Relaxed crystal structures

PbCdSe2 (Pnma), relaxed in r2SCAN+rVV10:
{"group": "Pnma", "cell": {"a": 7.389, "b": 4.14, "c": 14.194}, "sites": [["Cd", "4c", 0.9124, 0.25, 0.4008], ["Pb", "4c", 0.5754, 0.25, 0.6483], ["Se", "4c", 0.2495, 0.25, 0.519], ["Se", "4c", 0.1183, 0.25, 0.2522]]}

SrCdSe2 (Pnma), no spin, relaxed in r2SCAN+rVV10:
{"group": "Pnma", "cell": {"a": 7.389, "b": 4.16, "c": 14.18}, "sites": [["Cd", "4c", 0.8955, 0.25, 0.3997], ["Sr", "4c", 0.6221, 0.25, 0.6481], ["Se", "4c", 0.2579, 0.25, 0.517], ["Se", "4c", 0.112, 0.25, 0.2568]]}

PbCdSe2 (Pnma), relaxed in r2SCAN+rVV10:
{"group": "Pnma", "cell": {"a": 6.547, "b": 4.299, "c": 16.459}, "sites": [["Cd", "4c", 0.7301, 0.75, 0.174], ["Pb", "4c", 0.212, 0.25, 0.0582], ["Se", "4c", 0.6341, 0.25, 0.0868], ["Se", "4c", 0.1388, 0.75, 0.1708]]}

HgCdSe2 (I-42d), no spin, relaxed in r2SCAN+rVV10:
{"group": "I-42d", "cell": {"a": 10.438, "c": 8.675}, "sites": [["Cd", "8d", 0.1001, 0.25, 0.125], ["Hg", "8d", 0.471, 0.25, 0.125], ["Se", "16e", 0.2748, 0.0653, 0.1037]]}

PbCdSe2 (P3m1), relaxed in r2SCAN+rVV10:
{"group": "P3m1", "cell": {"a": 4.302, "c": 14.581}, "sites": [["Se", "1a", 0, 0, 0], ["Cd", "1a", 0, 0, 0.18], ["Se", "1b", "1/3", "2/3", 0.2419], ["Cd", "1b", "1/3", "2/3", 0.4215], ["Se", "1c", "2/3", "1/3", 0.4916], ["Pb", "1a", 0, 0, 0.6441], ["Se", "1b", "1/3", "2/3", 0.7496], ["Pb", "1c", "2/3", "1/3", 0.8988]]}

PbCdSe2 (P3m1), no spin, relaxed in r2SCAN+rVV10:
{"group": "P3m1", "cell": {"a": 4.29, "c": 7.369}, "sites": [["Se", "1a", 0, 0, 0], ["Cd", "1a", 0, 0, 0.356], ["Se", "1b", "1/3", "2/3", 0.4937], ["Pb", "1c", "2/3", "1/3", 0.7996]]}

PbCdSe2 (P63mc), no spin, relaxed in r2SCAN+rVV10:
{"group": "P6_3mc", "cell": {"a": 4.284, "c": 14.766}, "sites": [["Se", "2a", 0, 0, 0], ["Cd", "2a", 0, 0, 0.1777], ["Se", "2b", "1/3", "2/3", 0.2466], ["Pb", "2b", "1/3", "2/3", 0.8998]]}

PbCdSe2 (P63mc), relaxed in r2SCAN+rVV10:
{"group": "P6_3mc", "cell": {"a": 4.284, "c": 14.766}, "sites": [["Se", "2a", 0, 0, 0], ["Cd", "2a", 0, 0, 0.1777], ["Se", "2b", "1/3", "2/3", 0.2466], ["Pb", "2b", "1/3", "2/3", 0.8998]]}
